Relaxed structures: amorphous SiO2/HfO2 with an oxide layer of 75% Lu and 25% Nd

Each slab has the added oxide between SiO2 below and HfO2 above. Learned potentials melted, quenched and relaxed it. DFT then relaxed only its middle, for up to 12 steps.

A slab (Hf24Lu6Nd2O108Si24), relaxed in r2SCAN:
164
Lattice="10.5 0 0 0 10.5 0 0 0 29" pbc="T T F"
O 10.183 8.895 5.074
O 0.717 1.18 5.298
O 9.416 6.224 5.346
O 10.373 3.712 5.423
O 7.665 4.291 5.695
O 4.187 0.811 5.792
O 5.076 3.48 5.838
Si 9.2 7.764 5.84
Si 0.645 10.102 5.77
O 7.568 8.087 5.894
O 2.205 9.547 5.925
O 2.51 2.918 5.974
Si 9.216 4.729 5.999
Si 0.905 2.618 6.1
O 4.89 8.663 6.247
Si 3.995 2.358 6.366
Si 6.223 4.49 6.443
O 5.842 6.102 6.405
Si 3.746 9.859 6.466
Si 6.169 7.696 6.703
O 10.27 10.38 7.103
O 9.73 7.758 7.375
O 9.373 4.705 7.629
O 0.59 2.769 7.72
O 4.166 2.169 7.987
O 6.368 3.982 7.971
Si 9.988 9.17 8.117
O 3.679 10.112 8.086
O 6.127 0.39 8.268
O 6.428 7.874 8.327
Si 10.389 3.931 8.642
Si 4.596 0.791 8.749
O 0.977 9.071 8.737
O 8.571 9.499 8.794
O 1.262 4.742 9.052
O 4.19 5.02 9.089
Si 7.386 0.066 9.309
Si 5.526 4.086 9.384
O 2.443 6.961 9.491
Si 2.641 5.363 9.685
O 7.822 1.53 9.85
O 9.577 3.448 9.925
Si 6.63 8.019 9.94
Si 1.432 8.119 9.99
O 4.246 0.662 10.302
O 6.964 4.14 10.323
O 6.628 9.599 10.375
Si 8.164 2.978 10.536
O 4.882 3.075 10.512
O 8.012 7.396 10.546
O 0.07 7.487 10.657
O 5.423 7.363 10.776
O 2.143 8.991 11.138
O 2.693 4.927 11.22
Si 9.24 8.111 11.339
O 9.238 9.773 11.319
Si 4.157 1.856 11.37
O 2.661 2.321 11.702
O 8.23 2.869 12.145
Si 2.312 3.824 12.358
Si 5.199 7.136 12.378
O 5.163 1.668 12.619
O 3.601 7.315 12.608
Si 2.684 8.654 12.627
Lu 6.175 3.646 12.663
O 0.763 3.846 12.727
O 5.753 5.695 12.781
O 9.091 8.136 12.991
Si 9.017 9.834 12.984
O 3.429 9.999 13.176
O 5.89 8.105 13.486
O 7.669 10.477 13.525
O 10.265 0.188 13.591
Lu 10.062 2.407 13.578
O 3.325 4.031 13.59
O 1.575 8.38 13.764
Lu 5.556 10.263 13.775
O 6.529 3.969 14.628
Lu 1.681 10.478 14.605
O 1.389 2.021 14.872
Nd 6.314 6.177 15.131
O 9.214 3.209 15.264
Lu 2.526 3.635 15.52
O 5.397 0.664 15.642
Nd 2.418 7.407 15.764
O 4.162 5.827 15.937
Lu 6.283 2.539 16.138
O 0.673 5.048 16.074
O 3.943 9.003 16.097
Si 9.627 4.447 16.171
O 8.364 5.494 16.228
O 1.271 9.519 16.408
O 4.389 3.245 16.485
Hf 4.636 10.269 17.397
O 6.386 3.939 17.835
O 9.664 3.953 17.787
Hf 4.444 4.877 17.781
O 6.411 9.204 17.799
O 2.482 3.9 17.856
O 6.181 6.423 17.886
O 2.783 0.867 17.961
O 9.636 1.216 18.004
O 6.36 1.275 18.002
O 2.528 6.512 17.975
O 9.547 9.223 18.034
Hf 0.8 10.436 18.11
O 9.741 6.428 18.235
Hf 0.936 5.176 18.424
Hf 7.922 5.282 18.365
Hf 7.944 10.384 18.489
O 4.255 8.94 19.058
Hf 2.77 2.372 19.443
Hf 6.098 7.831 19.403
O 1.132 8.931 19.409
Hf 9.695 2.564 19.539
O 4.423 3.714 19.503
Hf 6.152 2.586 19.566
Hf 2.78 7.698 19.604
Hf 9.704 7.886 19.555
O 7.995 3.748 19.739
O 0.882 3.701 19.766
O 0.959 1.186 19.922
O 7.861 8.976 19.895
O 7.966 1.217 20.041
O 4.488 1.28 20.018
O 4.475 6.524 19.988
O 7.856 6.513 19.964
O 0.993 6.457 20.054
O 2.701 2.382 21.655
O 6.2 2.38 21.656
O 9.707 2.384 21.657
O 2.699 7.632 21.654
O 6.204 7.628 21.652
O 9.711 7.634 21.655
O 6.2 5.102 21.849
O 9.701 5.105 21.849
O 6.201 10.352 21.849
O 2.697 5.104 21.852
O 2.702 10.355 21.855
O 9.703 10.355 21.854
Hf 0.952 0.97 22.142
Hf 4.45 0.968 22.14
Hf 7.95 0.966 22.141
Hf 0.95 6.221 22.138
Hf 4.448 6.216 22.134
Hf 7.949 6.217 22.136
Hf 2.697 3.632 23.241
Hf 6.197 3.63 23.241
Hf 9.7 3.634 23.241
Hf 2.701 8.88 23.241
Hf 6.201 8.878 23.239
Hf 9.704 8.883 23.243
O 0.951 2.34 23.614
O 4.449 2.335 23.614
O 7.946 2.335 23.612
O 0.951 7.588 23.614
O 4.452 7.583 23.608
O 7.951 7.585 23.608
O 0.946 4.782 23.667
O 4.449 4.776 23.662
O 7.949 4.778 23.663
O 0.953 10.03 23.671
O 4.453 10.025 23.666
O 7.949 10.027 23.666

A slab (Hf24Lu6Nd2O108Si24), relaxed in r2SCAN:
164
Lattice="10.5 0 0 0 10.5 0 0 0 29" pbc="T T F"
O 1.71 0.561 5.228
O 2.025 3.406 5.356
O 2.77 6.049 5.618
O 9.518 6.581 5.608
O 8.828 3.955 5.667
O 4.935 7.755 5.731
O 2.35 8.626 5.736
O 10.242 9.147 5.702
Si 1.447 2 5.949
O 10.325 1.927 6.072
Si 1.227 9.735 6.071
O 7.623 1.511 6.177
Si 3.375 7.465 6.186
Si 2.111 4.739 6.332
O 7.717 8.217 6.283
Si 8.882 2.516 6.444
Si 9.323 7.994 6.39
Si 9.522 5.212 6.451
Si 6.15 8.318 6.702
O 0.576 4.932 6.83
O 5.924 9.937 6.795
Si 6.875 0.625 7.343
O 2.175 1.933 7.406
O 3.033 4.495 7.627
O 1.116 10.161 7.661
O 8.635 5.38 7.818
O 3.365 7.484 7.812
O 9.944 7.774 7.896
O 8.842 2.826 8.042
O 5.944 7.46 8.082
O 8.086 10.448 8.188
O 5.98 1.523 8.335
Si 1.67 0.915 8.559
Si 8.258 4.146 8.793
Si 9.034 9.067 8.828
Si 4.543 7.228 8.901
O 6.67 3.954 9.017
Si 3.368 4.497 9.213
Si 5.749 2.7 9.399
O 2.945 0.571 9.475
O 4.213 3.147 9.517
O 4.346 5.761 9.54
O 0.539 1.434 9.645
O 8.083 7.983 9.621
O 9.971 9.68 9.942
O 4.501 8.382 10.005
O 9.013 4.264 10.172
O 2.163 4.524 10.315
Si 10.498 0.423 10.874
O 6.179 2.387 10.949
Si 8.02 7.623 11.176
Lu 2.981 0.889 11.51
Si 5.112 8.473 11.485
O 6.437 7.493 11.613
Si 9.138 4.63 11.7
O 5.579 10.069 11.652
O 1.247 10.43 11.781
O 9.441 1.111 11.871
Si 1.788 4.244 11.89
O 8.536 6.143 11.888
O 0.163 4.475 12.12
O 8.715 8.648 12.154
O 2.186 2.733 12.37
Si 6.576 3.03 12.369
O 8.178 3.532 12.541
O 4.078 8.012 12.573
O 5.709 4.098 13.134
O 2.465 5.133 13.055
Si 5.734 0.14 13.185
O 6.602 1.62 13.31
O 4.155 0.448 13.516
Lu 9.033 1.704 13.826
Nd 4.431 6.206 13.897
Lu 8.078 7.769 13.914
O 6.645 9.627 14.045
O 10.258 3.171 14.738
Lu 2.153 3.489 14.723
O 6.426 6.95 14.876
O 4.042 4.224 15.298
O 4.029 8.464 15.347
Hf 3.094 10.259 15.318
O 1.192 9.387 15.443
O 9.054 8.614 15.497
O 2.015 1.503 15.556
Nd 5.855 2.984 15.572
O 8.112 1.472 15.784
Lu 5.95 8.79 15.914
O 4.872 0.769 15.97
Si 10.039 3.974 16.142
O 0.951 4.835 16.219
O 8.648 4.823 16.186
Si 10.386 9.046 16.279
O 9.988 10.331 17.293
O 10.098 2.852 17.427
O 0.132 7.89 17.444
O 3.059 10.155 17.494
O 6.275 4.804 17.578
O 6.605 10.102 17.633
Hf 8.173 0.961 17.725
Lu 1.358 1.132 17.717
O 6.404 2.168 17.732
O 6.441 7.422 17.689
O 3.24 2.238 17.846
O 3.126 4.946 17.818
O 3.104 7.405 17.834
Hf 8.037 5.918 17.878
Hf 4.736 0.839 18.037
Hf 1.411 6.085 17.986
Hf 4.729 6.083 18.233
O 9.975 5.502 18.273
Hf 2.968 8.825 19.224
Hf 3.034 3.533 19.319
Hf 6.448 3.459 19.296
Hf 10.04 3.726 19.347
Hf 6.657 8.771 19.275
Hf 10.12 8.83 19.281
O 8.402 9.927 19.329
O 1.259 9.972 19.326
O 8.075 4.654 19.435
O 4.789 9.824 19.409
O 8.357 2.144 19.523
O 1.359 4.716 19.529
O 8.317 7.379 19.543
O 1.202 2.236 19.644
O 4.806 4.657 19.672
O 1.277 7.406 19.723
O 4.853 2.077 19.782
O 4.878 7.349 19.776
O 3.052 3.26 21.38
O 6.553 3.267 21.385
O 10.046 3.263 21.374
O 3.061 8.508 21.375
O 6.567 8.515 21.379
O 10.051 8.509 21.37
O 3.059 0.732 21.567
O 6.557 0.736 21.574
O 10.054 0.736 21.564
O 3.057 5.981 21.576
O 6.556 5.987 21.582
O 10.056 5.981 21.572
Hf 1.305 1.848 21.853
Hf 4.808 1.851 21.866
Hf 8.305 1.855 21.859
Hf 1.306 7.094 21.857
Hf 4.808 7.099 21.864
Hf 8.309 7.102 21.861
Hf 3.053 4.51 22.967
Hf 6.554 4.517 22.972
Hf 10.053 4.511 22.963
Hf 3.059 9.762 22.958
Hf 6.562 9.764 22.964
Hf 10.057 9.763 22.954
O 1.298 3.214 23.328
O 4.8 3.217 23.341
O 8.306 3.221 23.337
O 1.307 8.466 23.323
O 4.812 8.467 23.334
O 8.317 8.471 23.336
O 1.308 0.408 23.378
O 4.807 0.408 23.388
O 8.31 0.414 23.386
O 1.304 5.657 23.391
O 4.801 5.66 23.396
O 8.306 5.665 23.392

A slab (Hf24Lu6Nd2O108Si24), relaxed in r2SCAN:
164
Lattice="10.5 0 0 0 10.5 0 0 0 29" pbc="T T F"
O 8.546 9.016 5.122
O 9.991 1.163 5.319
O 8.214 6.169 5.352
O 1.482 3.083 5.747
O 9.409 3.753 5.764
O 6.736 4.058 5.948
Si 7.879 7.685 5.885
Si 9.007 10.452 5.873
O 2.165 5.665 6.031
O 6.249 7.796 6.041
O 7.59 0.715 6.09
Si 10.462 2.546 6.108
Si 8.198 4.75 6.194
O 3.49 7.952 6.334
O 4.088 3.887 6.368
Si 2.477 4.132 6.515
O 5.176 10.099 6.557
Si 4.969 8.501 6.779
Si 2.273 7.023 6.929
Si 5.566 3.624 6.996
O 0.841 7.789 6.978
Si 6.334 0.602 7.109
O 9.816 9.944 7.199
O 5.664 2.043 7.309
O 8.616 7.689 7.323
O 10.492 2.224 7.691
Si 10.016 8.405 7.699
O 8.33 4.993 7.811
O 2.137 4.033 8.1
O 5.89 4.426 8.395
O 4.992 8.235 8.367
O 6.987 0.029 8.474
O 2.608 6.528 8.454
Si 10.476 0.933 8.627
O 1.464 0.479 8.777
Si 7.31 4.896 9.075
O 0.077 8.602 9.227
Si 2.105 5.179 9.265
O 4.61 0.282 9.645
O 7.695 3.446 9.711
Si 4.595 9.155 9.665
O 9.451 0.941 9.83
O 0.607 5.513 9.814
O 2.909 8.945 9.805
Lu 7.284 1.489 10.023
O 7.124 6.062 10.114
Si 1.348 8.799 10.28
Lu 2.739 0.907 10.383
O 2.978 4.655 10.543
O 5.496 8.723 10.959
Si 0.221 6.245 11.238
O 9.217 6.816 11.24
O 1.526 2.589 11.302
O 1.218 7.558 11.322
O 1.204 10.085 11.292
Si 7.864 5.987 11.567
Si 2.692 3.633 11.819
O 3.943 2.448 11.852
O 7.903 1.873 12.063
O 8.298 4.514 12.059
Nd 10.235 1.38 12.315
O 0.481 5.314 12.478
Si 5.059 9.04 12.527
O 5.047 0.216 12.604
O 6.809 6.548 12.603
O 3.606 8.43 12.632
Si 7.939 3.236 12.98
Si 4.077 1.396 13.135
O 2.684 4.28 13.272
Lu 1.83 9.092 13.389
O 2.616 0.771 13.465
O 6.522 3.578 13.696
O 6.036 8.606 13.752
O 10.393 10.285 13.842
O 9.214 2.923 13.952
Si 7.062 7.336 14.006
O 8.574 7.826 14.038
Hf 1.406 5.66 14.246
O 0.759 7.549 14.335
O 4.538 2.099 14.527
Si 5.824 3.02 15.053
Hf 9.697 9.007 15.192
O 6.774 6.366 15.257
O 3.137 9 15.326
O 2.829 6.273 15.649
O 0.353 4.93 15.689
O 6.927 2.087 15.775
Nd 2.658 0.736 15.965
Lu 9.576 3.168 16.114
O 5.369 4.04 16.224
Si 3.43 7.682 16.199
O 8.205 9.536 16.287
O 0.771 9.546 16.431
O 0.824 2.096 16.512
O 4.965 7.619 16.705
Hf 6.233 5.852 17.108
O 4.595 0.719 17.255
Lu 6.393 9.285 17.361
Lu 1.332 5.696 17.553
O 2.642 7.683 17.7
O 8.712 2.122 17.805
Hf 6.589 2.346 17.763
O 7.453 4.331 17.838
O 2.533 3.934 17.941
O 7.351 7.355 17.951
O 10.417 4.204 18.206
O 2.155 0.525 18.279
Hf 1.085 9.088 18.322
O 6.878 0.521 18.445
O 0.014 7.267 18.378
Hf 1.139 2.449 18.507
O 4.895 5.798 18.784
O 4.995 2.563 19.094
O 9.958 9.686 19.147
Hf 4.007 0.657 19.195
O 4.857 9.248 19.153
Hf 8.832 3.897 19.422
Hf 8.753 7.639 19.392
Hf 8.653 0.665 19.455
Hf 3.781 4.159 19.464
Hf 3.831 7.568 19.489
O 10.192 2.16 19.819
O 2.528 5.854 19.894
O 2.386 9.028 19.934
O 2.608 2.36 19.961
O 7.536 2.439 19.991
O 8.175 5.783 19.972
O 7.693 9.25 19.994
O 3.689 0.549 21.573
O 8.941 0.551 21.581
O 3.688 4.053 21.574
O 8.938 4.054 21.581
O 8.941 7.55 21.58
O 3.69 7.551 21.573
O 1.162 0.556 21.772
O 6.414 0.558 21.772
O 1.16 4.055 21.769
O 6.413 4.057 21.773
O 1.163 7.555 21.771
O 6.414 7.557 21.774
Hf 2.276 2.307 22.057
Hf 7.528 2.307 22.064
Hf 2.277 5.805 22.057
Hf 7.528 5.806 22.066
Hf 2.278 9.305 22.058
Hf 7.529 9.306 22.065
Hf 4.941 0.554 23.158
Hf 10.193 0.555 23.164
Hf 4.941 4.055 23.158
Hf 10.193 4.055 23.163
Hf 4.941 7.555 23.159
Hf 10.193 7.555 23.163
O 3.646 2.304 23.528
O 8.898 2.307 23.537
O 3.648 5.807 23.529
O 8.898 5.807 23.54
O 3.648 9.303 23.53
O 8.899 9.303 23.538
O 0.839 2.306 23.585
O 6.087 2.306 23.586
O 0.841 5.804 23.584
O 6.088 5.805 23.586
O 0.84 9.306 23.584
O 6.088 9.308 23.585

A slab (Hf24Lu6Nd2O108Si24), relaxed in r2SCAN:
164
Lattice="10.5 0 0 0 10.5 0 0 0 29" pbc="T T F"
O 1.194 2.421 5.082
O 9.444 0.815 5.442
O 3.773 2.955 5.507
O 1.853 4.984 5.465
O 1.628 7.661 5.56
O 5.391 8.342 5.716
O 7.312 9.922 5.741
Si 2.246 3.444 5.8
O 3.962 6.274 5.786
O 5.031 0.62 5.856
Si 0.433 1.247 5.904
O 1.341 10.381 5.861
O 9.752 8.802 6.03
Si 2.404 6.354 6.155
O 6.418 5.698 6.287
Si 0.856 8.887 6.298
Si 5.823 9.786 6.33
Si 8.786 10.09 6.293
Si 4.861 2.137 6.414
O 6.269 3.005 6.426
Si 5.295 6.881 6.43
Si 6.443 4.4 7.279
O 0.125 1.775 7.407
O 2.088 3.343 7.399
O 2.34 6.485 7.784
O 1.108 8.76 7.896
O 8.699 10.322 7.909
O 4.353 1.982 7.966
O 5.27 7.155 8.032
O 5.719 9.681 7.958
O 5.158 4.375 8.275
O 7.704 4.504 8.31
Si 0.986 2.712 8.387
Si 1.553 7.498 8.797
Si 5.941 8.342 8.887
O 0.121 3.906 9.035
Si 4.753 3.051 9.102
O 7.584 8.347 9.243
Si 8.939 4.025 9.313
Si 8.461 9.752 9.398
O 6.149 2.377 9.491
O 0.427 6.663 9.58
O 1.678 2.185 9.765
O 2.628 8.001 9.88
O 8.571 2.584 9.972
O 7.416 0.175 10.241
O 5.183 8.339 10.32
O 9.832 9.938 10.258
Si 7.245 1.758 10.391
O 3.931 3.384 10.396
O 9.053 5.161 10.479
Si 0.09 5.745 10.882
Si 3.782 7.759 10.997
O 1.091 4.488 11.231
Si 1.321 2.824 11.27
O 3.942 6.258 11.507
Si 10.375 0.262 11.616
O 0.01 1.918 11.618
O 1.408 10.306 11.847
O 6.688 1.803 11.938
O 6.773 4.536 12.046
Lu 3.905 4.32 12.178
O 10.199 6.593 12.157
O 3.397 8.662 12.287
Lu 8.159 6.213 12.461
O 2.315 2.802 12.568
O 9.329 0.027 12.79
Si 6.662 3.183 12.868
Si 2.2 9.49 13.018
Lu 7.406 0.049 13.433
O 7.601 8.097 13.35
O 7.962 2.653 13.749
O 5.257 3.291 13.675
O 1.128 8.77 13.927
O 3.088 0.005 13.989
O 8.691 5.166 14.189
Nd 1.731 2.112 14.925
Si 8.606 3.677 14.859
O 5.913 0.771 14.975
Si 7.378 8.256 14.976
O 5.786 8.531 15.061
O 10.166 3.483 15.291
O 8.218 9.689 15.269
Hf 4.385 9.943 15.429
Lu 0.023 9.094 15.694
Lu 5.209 2.643 15.814
O 8.096 7.158 15.909
O 3.142 3.563 16.005
O 7.459 3.677 16.004
Lu 10.077 5.752 15.951
O 1.021 0.345 16.063
O 0.99 7.246 16.145
O 3.723 1.088 16.439
O 3.433 8.98 16.982
Nd 7.788 0.303 17.625
O 6.201 2.229 17.713
O 9.022 2.264 17.747
O 0.983 5.32 17.673
O 8.943 5.516 17.742
O 9.085 8.838 17.664
Hf 2.266 0.258 17.82
O 1.433 2.168 17.829
O 3.557 5.714 17.759
Hf 2.285 7.321 17.818
O 6.36 8.885 17.767
Hf 2.457 3.958 17.907
O 6.403 5.57 17.91
O 1.125 9.088 17.927
Hf 7.725 3.811 18.149
Hf 7.715 7.277 18.104
O 3.974 0.342 19.06
O 3.996 3.649 19.17
Hf 10.376 2.086 19.292
Hf 4.985 5.681 19.269
O 3.901 7.54 19.323
Hf 5.14 9.1 19.32
O 9.271 0.315 19.421
Hf 5.17 1.995 19.418
Hf 10.315 5.508 19.392
Hf 10.243 9.052 19.374
O 1.227 7.188 19.649
O 9.124 7.255 19.617
O 1.278 0.367 19.739
O 9.18 3.828 19.659
O 6.453 0.33 19.771
O 6.477 3.738 19.813
O 1.258 3.874 19.787
O 6.42 7.32 19.8
O 0.087 2.064 21.442
O 5.337 2.063 21.443
O 0.086 5.566 21.441
O 5.336 5.566 21.442
O 0.086 9.066 21.44
O 5.336 9.063 21.441
O 2.615 2.057 21.638
O 7.864 2.058 21.639
O 2.615 5.556 21.637
O 7.865 5.556 21.64
O 2.614 9.057 21.637
O 7.864 9.057 21.637
Hf 1.501 0.307 21.926
Hf 6.751 0.306 21.925
Hf 1.502 3.807 21.926
Hf 6.752 3.808 21.927
Hf 1.502 7.307 21.924
Hf 6.752 7.307 21.926
Hf 4.087 2.056 23.028
Hf 9.338 2.058 23.027
Hf 4.087 5.556 23.027
Hf 9.338 5.557 23.026
Hf 4.088 9.056 23.026
Hf 9.338 9.057 23.026
O 0.133 0.312 23.399
O 5.383 0.309 23.398
O 0.133 3.812 23.396
O 5.382 3.811 23.399
O 0.133 7.312 23.397
O 2.942 7.306 23.45
O 5.383 7.312 23.399
O 2.942 0.306 23.452
O 8.193 0.307 23.45
O 2.942 3.806 23.452
O 8.192 3.807 23.454
O 8.193 7.307 23.451

A slab (Hf24Lu6Nd2O108Si24), relaxed in r2SCAN:
164
Lattice="10.5 0 0 0 10.5 0 0 0 29" pbc="T T F"
O 4.05 3.231 5.117
O 6.595 4.036 5.19
O 1.349 4.02 5.37
O 7.47 6.649 5.381
O 6.12 1.372 5.527
O 5.039 7.69 5.536
O 3.249 5.728 5.6
Si 5.555 2.891 5.702
O 6.96 9.418 5.737
O 9.084 4.483 5.789
Si 2.902 4.169 5.85
Si 7.578 5.099 5.954
Si 6.583 7.89 6.017
O 8.576 0.774 6.209
Si 0.034 3.964 6.354
Si 3.808 7.034 6.364
Si 7.029 0.372 6.463
O 2.605 8.134 6.474
O 0.008 2.388 6.742
O 0.534 10.145 6.706
Si 9.966 0.881 7.019
O 5.448 2.96 7.309
O 2.979 3.756 7.441
Si 1.488 8.949 7.36
O 0.316 5.029 7.546
O 6.995 5.216 7.49
O 6.71 7.757 7.641
O 4.504 6.445 7.738
O 0.514 7.755 7.916
O 6.599 0.377 8.088
Si 6.077 6.374 8.208
Si 4.164 3.02 8.265
O 2.411 9.719 8.446
O 9.461 0.794 8.548
Si 0.559 6.25 8.557
O 3.743 1.508 8.674
Si 7.913 0.404 9.177
O 2.025 6.187 9.295
Si 2.755 0.497 9.404
O 4.429 3.782 9.632
O 9.953 5.958 9.719
O 6.27 6.16 9.772
O 8 9.408 9.838
O 1.537 1.419 9.992
O 7.443 1.395 10.385
O 0.818 3.838 10.749
O 3.493 10.493 10.741
Si 2.545 6.494 10.808
O 3.181 7.945 10.95
O 5.622 9.001 10.986
Si 0.019 5.226 11.06
Si 1.513 2.459 11.235
Si 4.234 3.979 11.206
Si 7.233 9.006 11.218
O 3.534 5.409 11.42
Si 4.098 9.183 11.429
Lu 7.303 5.479 11.485
O 1.151 6.282 11.675
O 3.088 2.825 11.768
O 5.663 4.019 11.906
O 7.636 7.607 11.898
Si 7.259 1.258 12.042
O 9.393 5.136 12.145
O 7.618 10.164 12.314
O 0.688 1.794 12.45
O 5.76 1.445 12.694
O 8.088 2.407 12.766
O 3.926 9.475 13.03
O 7.177 5.415 13.7
Lu 4.012 1.541 13.798
Lu 6.587 3.438 13.903
O 2.582 7.324 13.886
Si 0.44 1.671 14.061
Nd 0.659 6.169 14.075
Lu 7.437 7.458 14.065
Si 3.803 8.278 14.224
O 5.264 7.618 14.397
O 4.375 3.529 14.532
O 1.966 1.241 14.553
O 9.555 7.566 14.626
O 9.915 0.599 14.774
O 10.393 3.023 14.754
O 3.619 9.164 15.578
O 7.228 2.304 15.717
O 7.402 8.832 15.715
O 1.718 5.177 15.802
Lu 9.429 9.245 15.941
O 4.378 1.187 15.994
Hf 3.57 4.487 16.117
Hf 9.183 2.139 16.214
Hf 2.496 0.243 16.314
O 1.085 9.28 16.39
Nd 5.596 8.271 16.835
O 4.708 5.951 16.892
O 1.03 1.377 17.337
Hf 5.905 1.705 17.329
O 8.692 0.507 17.383
O 4.863 3.471 17.439
O 9.736 3.551 17.486
O 2.487 3.632 17.698
O 7.228 6.63 17.785
Lu 0.901 4.996 17.898
O 2.136 6.842 17.968
O 9.828 7.869 18.047
O 7.214 3.292 18.088
O 5.856 10.316 18.077
Hf 6.111 4.996 18.186
Hf 1.199 8.585 18.25
O 2.92 10.075 18.169
Si 0.814 1.216 18.934
O 4.701 1.67 19.244
O 4.813 8.168 19.193
O 0.231 10.181 19.185
Hf 8.524 6.887 19.299
Hf 8.618 0.051 19.396
Hf 3.53 3.33 19.376
Hf 8.745 3.516 19.382
O 9.818 5.302 19.358
Hf 3.43 6.733 19.514
Hf 4.344 10.148 19.509
O 9.997 1.912 19.569
O 4.695 5.058 19.58
O 2.074 1.72 19.845
O 7.509 1.568 19.945
O 2.165 5.01 19.915
O 7.366 5.136 19.909
O 7.777 8.732 19.869
O 2.265 8.438 20.007
O 3.434 3.357 21.569
O 8.684 3.358 21.563
O 3.432 6.855 21.562
O 8.681 6.856 21.557
O 3.437 10.361 21.568
O 8.685 10.361 21.561
O 0.904 3.358 21.762
O 6.153 3.355 21.761
O 0.901 6.858 21.751
O 6.152 6.857 21.751
O 0.907 10.36 21.762
O 6.154 10.356 21.759
Hf 7.27 1.607 22.046
Hf 2.018 5.109 22.046
Hf 7.268 5.107 22.04
Hf 2.018 8.607 22.044
Hf 7.268 8.606 22.038
Hf 2.021 1.609 22.053
Hf 4.681 6.855 23.146
Hf 9.929 6.857 23.143
Hf 9.931 10.356 23.149
Hf 4.682 3.356 23.154
Hf 9.929 3.357 23.151
Hf 4.682 10.354 23.153
O 3.384 1.61 23.532
O 8.632 1.609 23.523
O 3.382 5.11 23.524
O 8.631 5.112 23.519
O 3.384 8.605 23.518
O 8.633 8.608 23.514
O 0.575 1.608 23.576
O 5.827 1.604 23.572
O 0.574 5.11 23.57
O 5.826 5.108 23.568
O 0.576 8.604 23.568
O 5.827 8.603 23.568

A slab (Hf24Lu6Nd2O108Si24), relaxed in r2SCAN:
164
Lattice="10.5 0 0 0 10.5 0 0 0 29" pbc="T T F"
O 5.556 5.339 5.349
O 2.915 6.08 5.376
O 3.831 10.454 5.388
O 4.749 7.971 5.47
O 6.627 9.704 5.492
O 1.243 9.675 5.623
O 7.293 3.114 5.901
Si 4.431 6.442 5.854
O 9.223 9.119 5.891
Si 5.069 9.499 5.928
O 1.045 4.351 6.01
O 0.517 7.113 6.008
Si 2.395 0.167 6.186
O 1.891 1.73 6.241
O 9.864 2.401 6.312
Si 6.113 4.17 6.347
Si 1.555 5.878 6.265
Si 0.204 8.68 6.4
Si 7.862 9.688 6.569
Si 0.844 2.901 6.746
O 4.822 3.277 6.82
Si 8.362 2.306 6.878
O 8.015 0.734 7.058
O 4.457 6.346 7.468
O 5.171 9.845 7.527
O 6.718 4.893 7.686
O 2.683 10.059 7.673
O 1.917 5.953 7.846
O 7.599 8.615 7.784
O 0.293 8.938 8.007
O 8.348 3.036 8.349
Si 4.509 2.993 8.399
O 0.941 3.118 8.359
Si 3.371 5.82 8.531
Si 4.021 10.445 8.509
O 3.85 1.557 8.598
Si 7.117 3.914 8.93
O 3.652 4.265 8.949
O 5.869 2.969 9.28
Si 7.525 8.461 9.381
Si 0.029 8.986 9.607
Si 0.933 3.425 9.937
O 9.027 8.553 9.946
O 6.613 9.694 9.854
O 3.859 9.786 9.932
O 3.131 6.498 9.995
O 6.963 7.102 10.027
O 0.098 0.055 10.112
O 7.75 4.7 10.199
O 0.852 5.03 10.37
O 0.951 7.866 10.373
O 8.074 1.13 10.693
O 10.18 2.683 10.697
O 2.202 2.813 10.724
Si 1.689 6.466 10.786
Si 9.672 1.117 11.002
Si 7.442 6.01 11.143
Si 6.942 0.058 11.185
Si 4.146 10.248 11.437
O 5.463 0.686 11.547
O 8.809 6.486 12.026
O 2.916 0.622 12.066
Si 2.72 2.261 12.172
O 6.32 5.644 12.186
O 4.16 8.853 12.224
O 1.831 6.243 12.391
O 7.385 9.623 12.37
O 9.832 0.795 12.546
O 4.01 3.036 12.608
Nd 0.29 4.303 13.025
O 1.494 2.314 13.251
Si 9.179 7.345 13.416
O 10.037 8.705 13.443
Nd 4.65 5.073 13.452
Si 3.857 8.783 13.812
Lu 0.863 0.239 13.865
O 2.287 9.078 14.126
Lu 8.231 9.987 14.218
O 10.082 6.254 14.303
O 4.087 7.249 14.309
O 7.916 7.498 14.441
O 9.114 3.846 14.48
Lu 1.7 6.964 14.635
O 4.914 9.715 14.588
O 7.205 1.415 14.688
O 1.837 4.696 14.831
Lu 5.121 1.399 15.083
O 4.873 3.5 15.079
O 9.818 0.628 15.237
O 6.29 5.774 15.373
Hf 8.299 5.483 15.506
Hf 8.685 2.279 15.752
O 2.848 1.593 15.93
Lu 5.759 7.978 15.965
O 7.258 9.578 16.116
O 7.5 3.814 16.447
Hf 1.937 3.46 16.451
O 2.583 7.184 16.5
O 10.473 2.804 16.809
Hf 5.537 4.297 16.752
O 5.291 1.902 17.266
O 8.89 5.911 17.342
O 4.505 9.562 17.253
O 3.551 4.253 17.425
O 9.869 8.923 17.41
O 5.166 6.202 17.524
O 1.265 4.989 17.737
Hf 3.2 0.739 17.753
O 8.216 1.556 17.75
Hf 8.184 9.819 17.808
Hf 3.008 6.231 18.035
O 6.836 8.15 18.246
O 1.972 9.887 18.318
O 1.843 2.149 18.422
Hf 10.368 2.127 18.742
Hf 10.274 5.73 18.812
Hf 6.331 1.931 18.925
O 6.238 3.986 18.857
Hf 0.477 8.899 19.015
Hf 5.276 9.192 19.017
O 1.412 7.104 19.072
Lu 6.544 6.133 19.161
O 6.874 0.017 19.265
O 9.777 0.268 19.415
O 4.382 0.594 19.47
O 9.61 3.872 19.469
O 4.338 7.406 19.514
O 9.35 7.4 19.576
O 0.271 2.139 21.12
O 5.521 2.14 21.118
O 0.272 5.64 21.122
O 5.522 5.641 21.119
O 0.275 9.134 21.124
O 5.523 9.137 21.12
O 2.994 2.148 21.313
O 8.244 2.139 21.312
O 8.245 5.643 21.316
O 2.993 5.65 21.315
O 2.994 9.145 21.315
O 8.246 9.139 21.315
Hf 4.11 0.396 21.601
Hf 9.36 0.39 21.602
Hf 4.109 3.898 21.601
Hf 9.36 3.891 21.602
Hf 4.112 7.397 21.604
Hf 9.364 7.391 21.607
Hf 1.524 2.146 22.703
Hf 6.772 2.139 22.702
Hf 1.524 5.646 22.707
Hf 6.775 5.64 22.704
Hf 1.527 9.144 22.708
Hf 6.775 9.139 22.704
O 0.229 0.396 23.077
O 2.67 0.397 23.126
O 5.477 0.394 23.076
O 7.92 0.39 23.126
O 0.228 3.896 23.077
O 2.671 3.897 23.128
O 5.478 3.894 23.076
O 7.919 3.888 23.125
O 0.233 7.391 23.083
O 2.676 7.398 23.134
O 5.482 7.391 23.078
O 7.924 7.391 23.132
